Relaxed surfaces of NbAs (I41md)

Miller indices refer to the conventional cell with roughly a = 3.5 Å, c = 11.7 Å. A slab's termination, or an adsorbate's site, needn't be the most stable one. Unless it was free, the lattice is the bulk crystal's, which may come from another functional.

A (103) slab (6 As and 6 Nb atoms), relaxed in RPBE with the first 7 atoms held:
12
Lattice="3.491 0 0 -1.7455 7.8958 0 0 0 21.3235" pbc="T T F"
As 0 0.137 6.476
Nb 1.746 2.023 6.855
Nb 1.746 5.588 6.939
As 0 3.833 7.294
Nb 0 7.783 8.753
Nb 1.746 3.256 9.406
As 1.746 5.901 9.417
As 0 1.378 9.994
Nb 0 5.491 11.382
Nb 1.746 0.921 11.827
As 1.745 3.539 12.08
As 1.746 7.07 12.704

A (103) slab (6 As and 6 Nb atoms), relaxed in RPBE with the first 7 atoms held:
12
Lattice="3.491 0 0 -1.7455 7.8958 0 0 0 21.3235" pbc="T T F"
As 1.746 7.049 6.098
As 1.746 3.542 6.738
Nb 1.746 0.916 6.943
Nb 0 5.486 7.44
As 0 1.374 8.753
Nb 1.746 3.256 9.417
As 1.746 5.901 9.406
Nb 0 7.821 10.171
As 0 3.834 11.492
Nb 1.745 5.603 11.89
Nb 1.745 2.034 12.02
As 0 0.143 12.429

A (103) slab with N added as an adsorbate (12 As, 1 N and 12 Nb atoms), relaxed in RPBE with the first 14 atoms held:
25
Lattice="6.982 0 0 -1.7455 7.8958 0 0 0 21.3235" pbc="T T F"
As 1.746 7.049 6.098
As 5.237 7.049 6.098
As 1.746 3.542 6.738
As 5.237 3.542 6.738
Nb 1.746 0.916 6.943
Nb 5.237 0.916 6.943
Nb 0 5.486 7.44
Nb 3.491 5.486 7.44
As 0 1.374 8.753
As 3.491 1.374 8.753
Nb 1.746 3.256 9.417
Nb 5.237 3.256 9.417
As 1.746 5.901 9.406
As 5.237 5.901 9.406
Nb -0.02 7.815 10.068
Nb 3.503 7.821 10.059
As -0.012 3.727 11.248
Nb 4.942 2.364 11.989
As 3.506 0.275 12.093
As -0.039 0.451 12.145
Nb 1.951 2.321 12.086
Nb 1.514 5.585 12.139
Nb 5.44 5.678 12.146
As 3.485 4.184 13.212
N -0.008 5.927 13.236

A (103) slab (12 As and 12 Nb atoms), relaxed in RPBE with the first 14 atoms held:
24
Lattice="6.982 0 0 -1.7455 7.8958 0 0 0 21.3235" pbc="T T F"
As 1.746 7.049 6.098
As 5.237 7.049 6.098
As 1.746 3.542 6.738
As 5.237 3.542 6.738
Nb 1.746 0.916 6.943
Nb 5.237 0.916 6.943
Nb 0 5.486 7.44
Nb 3.491 5.486 7.44
As 0 1.374 8.753
As 3.491 1.374 8.753
Nb 1.746 3.256 9.417
Nb 5.237 3.256 9.417
As 1.746 5.901 9.406
As 5.237 5.901 9.406
Nb -0.012 7.801 10.052
Nb 3.5 7.784 10.054
As -0.003 3.941 11.44
Nb 2.168 5.429 11.87
Nb 4.891 5.517 11.913
Nb 1.88 2.19 12.049
Nb 5.074 2.223 12.027
As 3.496 0.117 12.15
As -0.031 0.25 12.212
As 3.503 3.828 13.407

A (110) slab (18 As and 18 Nb atoms), relaxed in r2SCAN:
36
Lattice="4.8906 0 0 0 11.7632 0 0 0 27.0065" pbc="T T F"
As 4.799 6.816 7.753
As 1.858 9.307 8.341
Nb 2.389 6.812 8.892
Nb 4.335 9.234 9.184
As 4.439 0.195 9.453
As 2.445 4.278 9.714
Nb 0 5.381 9.904
Nb 2.072 11.224 10.017
Nb 1.432 8.384 11.029
As 1.238 1.658 11.109
Nb 3.691 2.444 11.094
As 3.895 7.447 11.059
Nb 2.471 5.438 12.146
Nb 4.851 11.337 12.224
As 4.883 4.463 12.307
As 2.405 10.393 12.367
As 3.645 1.505 13.512
Nb 1.21 2.505 13.529
As 1.246 7.386 13.495
Nb 3.681 8.387 13.478
As 2.486 4.511 14.64
As 0.007 10.344 14.699
Nb 0.04 5.456 14.783
Nb 2.42 11.32 14.861
As 0.996 1.565 15.948
As 3.652 7.54 15.897
Nb 1.2 8.326 15.913
Nb 3.459 2.502 15.977
Nb 2.819 5.343 16.99
Nb 0 11.263 17.102
As 2.446 10.16 17.293
As 0.451 6.077 17.553
Nb 0.556 3.352 17.823
Nb 2.502 0.931 18.115
As 3.032 3.425 18.665
As 0.092 0.934 19.254

A (110) slab with As4 beyond the crystal's formula (14 As and 10 Nb atoms), relaxed in r2SCAN:
24
Lattice="4.8906 0 0 -2.4453 5.8816 0 0 0 30.6745" pbc="T T F"
As 2.131 1.172 8.355
As -0.577 4.587 8.751
As 3.837 1.918 9.862
Nb 1.281 3.071 9.904
Nb 2.374 0.092 11.042
As 2.388 5.076 11.049
As 1.183 2.073 12.281
Nb 3.586 3.059 12.266
Nb 4.819 0.103 13.498
As -0.062 5.017 13.506
As 3.601 2.081 14.719
Nb 1.143 3.046 14.736
Nb 2.366 0.105 15.939
As 2.379 5.022 15.956
As 1.161 2.077 17.169
Nb 3.596 3.044 17.177
Nb 4.809 0.118 18.409
As -0.04 5.014 18.394
As 3.611 2.135 19.626
Nb 1.152 3.033 19.632
Nb 2.504 0.13 20.77
As 2.614 4.859 20.813
As 0.646 1.647 21.924
As 0.908 4.113 22.319

A (110) slab with As6 beyond the crystal's formula (20 As and 14 Nb atoms), relaxed in r2SCAN:
34
Lattice="4.8906 0 0 0 11.7632 0 0 0 27.0065" pbc="T T F"
As 4.836 7.053 8.317
As 4.313 4.605 8.72
As 1.634 10.174 9.274
As 3.638 2.038 9.79
As 1.708 7.525 9.864
Nb 3.915 8.907 9.909
Nb 1.213 3.105 9.983
Nb 4.877 5.971 11.024
Nb 2.396 0.169 11.108
As 2.419 5.056 11.057
As 4.815 11.078 11.092
Nb 1.254 8.97 12.124
As 1.237 2.143 12.347
Nb 3.676 3.081 12.263
As 3.746 7.983 12.285
Nb 0.009 0.147 13.528
As 0.008 5.034 13.517
Nb 2.436 6.028 13.478
As 2.437 10.915 13.489
As 3.59 2.101 14.722
As 1.208 8.025 14.66
Nb 3.66 8.963 14.744
Nb 1.191 3.089 14.882
As 2.521 5.197 15.915
Nb 0.049 6.05 15.899
As 0.027 10.938 15.95
Nb 2.459 0.09 15.982
Nb 1.232 8.987 17.024
As 0.737 1.644 17.143
Nb 3.421 3.025 17.098
As 3.698 7.92 17.217
As 0.812 4.292 17.732
As 3.023 10.487 18.287
As 2.5 1.171 18.69

A (110) slab with As10 beyond the crystal's formula (22 As and 12 Nb atoms), relaxed in r2SCAN:
34
Lattice="4.8906 0 0 0 11.7632 0 0 0 27.0065" pbc="T T F"
As 4.096 4.269 8.448
As 1.798 7.663 8.748
As 1.775 10.094 8.716
As 4.726 1.528 9.351
As 4.514 10.653 9.764
As 2.315 4.948 9.898
Nb 4.857 6.143 9.976
As 1.483 1.955 11.039
Nb 3.79 3.15 11.068
As 3.622 8.076 11.088
Nb 1.16 8.971 11.114
Nb 4.873 0.145 12.171
As 2.423 10.953 12.249
As 0.019 5.114 12.345
Nb 2.48 6.053 12.33
As 3.7 2.115 13.44
Nb 1.239 3.091 13.449
As 1.19 7.997 13.567
Nb 3.652 8.973 13.558
Nb 2.411 0.171 14.677
As 4.872 10.996 14.662
As 2.468 5.072 14.758
Nb 0.018 6.026 14.836
As 1.269 2.194 15.918
Nb 3.731 3.089 15.892
Nb 1.101 9.031 15.939
As 3.407 7.837 15.968
Nb 0.034 0.261 17.031
As 2.576 10.829 17.108
As 0.377 4.771 17.242
As 0.165 7.41 17.656
As 3.093 1.782 18.259
As 3.115 4.212 18.29
As 0.794 10.151 18.559

A (110) slab with As6 beyond the crystal's formula (15 As and 9 Nb atoms), relaxed in r2SCAN:
24
Lattice="4.8906 0 0 -2.4453 5.8816 0 0 0 31.8971" pbc="T T F"
As -0.129 4.417 8.908
As -0.064 1.986 9.047
As 2.343 4.861 9.878
As 1.435 1.817 11.025
Nb -1.16 3.058 11.093
Nb 0.026 0.057 12.299
As 0.042 5.013 12.291
As 3.679 2.028 13.506
Nb 1.209 2.996 13.457
Nb 2.444 0.047 14.719
As 2.443 4.949 14.727
As 1.223 2.034 15.949
Nb -1.223 2.998 15.949
Nb 0.002 0.047 17.178
As 0.003 4.949 17.17
As 3.657 2.028 18.391
Nb 1.236 2.996 18.441
Nb 2.42 0.057 19.599
As 2.404 5.013 19.606
Nb 3.605 3.058 20.804
As 1.011 1.817 20.873
As 0.102 4.861 22.019
As 2.509 1.986 22.85
As 2.575 4.417 22.989
